Relaxed structures: In0.5625Ga0.4375As/AlAs0.5625Sb0.4375 on InP(001)

Each layer is strained to the substrate's lattice, and an alloy is one quasirandom cell.

A superlattice of the two layers (Al24As39Ga11In13Sb9), relaxed in r2SCAN:
96
Lattice="8.3226 0 0 0 8.3226 0 0 0 35.3297" pbc="T T T"
In 0.002 4.166 0.699
In 8.294 8.31 0.715
In 4.188 0.066 0.784
Ga 4.16 4.112 0.771
As 6.168 4.14 2.226
As 2.158 4.218 2.188
As 2.062 8.239 2.306
As 6.259 0.019 2.39
In 2.074 2.114 3.748
Ga 6.243 2.138 3.713
Ga 2.096 6.184 3.663
Ga 6.227 6.186 3.661
As 8.318 6.137 5.033
As 4.165 6.151 5.051
As 4.276 2.172 5.182
As 8.203 2.18 5.193
Ga 4.199 4.204 6.572
Ga 8.285 4.208 6.58
In 4.201 8.283 6.594
In 8.278 8.274 6.605
As 2.085 4.173 7.897
As 6.239 4.272 8.018
As 2.092 0.007 8.111
As 6.224 8.217 8.231
In 6.224 2.142 9.599
In 2.107 2.157 9.594
In 2.105 6.183 9.592
Ga 6.228 6.183 9.59
As 8.216 6.213 11.017
As 0.004 2.092 11.14
As 4.277 6.129 11.101
As 4.167 2.201 11.23
In 4.199 8.283 12.629
In 8.28 8.274 12.641
Ga 4.216 4.21 12.658
In 8.275 4.195 12.668
As 2.183 4.286 14.051
As 6.145 4.169 14.221
As 2.084 8.197 14.165
As 6.231 8.319 14.286
In 2.116 2.122 15.531
Ga 6.205 2.095 15.622
Ga 2.101 6.195 15.593
Ga 6.22 6.229 15.637
As 8.254 2.119 17.006
As 0.015 6.204 16.986
As 4.143 6.22 17.034
As 4.228 2.099 17.1
Al 0.068 0.012 18.298
Al 8.305 4.152 18.416
Al 4.082 8.306 18.379
Al 4.178 4.175 18.465
As 2.048 0.019 19.774
As 2.061 4.146 19.784
As 6.263 4.155 19.863
Sb 6.265 8.313 19.856
Al 1.999 6.239 21.128
Al 2.067 2.089 21.196
Al 6.353 6.134 21.324
Al 6.248 2.171 21.352
As 0.055 2.096 22.661
As 4.098 2.1 22.656
As 0.083 6.225 22.685
Sb 4.109 6.232 22.722
Al 0.103 0.011 24.044
Al 0.118 4.15 24.065
Al 4.047 0.135 24.161
Al 4.031 4.034 24.184
As 2.035 0.042 25.6
Sb 6.275 0.047 25.597
As 2.031 4.119 25.608
Sb 6.275 4.119 25.603
Al 2.065 6.23 26.932
Al 1.973 2.093 27.05
Al 6.241 6.248 27.143
Al 6.382 2.078 27.265
Sb 4.111 2.097 28.626
Sb 4.086 6.219 28.639
As 0.086 2.096 28.655
Sb 0.062 6.235 28.656
Al 0.129 0.121 30.127
Al 4.015 0.006 30.201
Al 0.04 4.048 30.176
Al 4.134 4.146 30.28
Sb 6.249 0.041 31.603
As 2.05 4.123 31.648
As 6.281 4.101 31.579
As 2.054 0.045 31.685
Al 6.36 6.121 32.991
Al 1.984 6.229 32.982
Al 2.093 2.106 33.115
Al 6.222 2.185 33.156
As 0.004 6.231 34.423
As 0.006 2.083 34.453
Sb 4.178 6.154 34.471
As 4.148 2.188 34.551
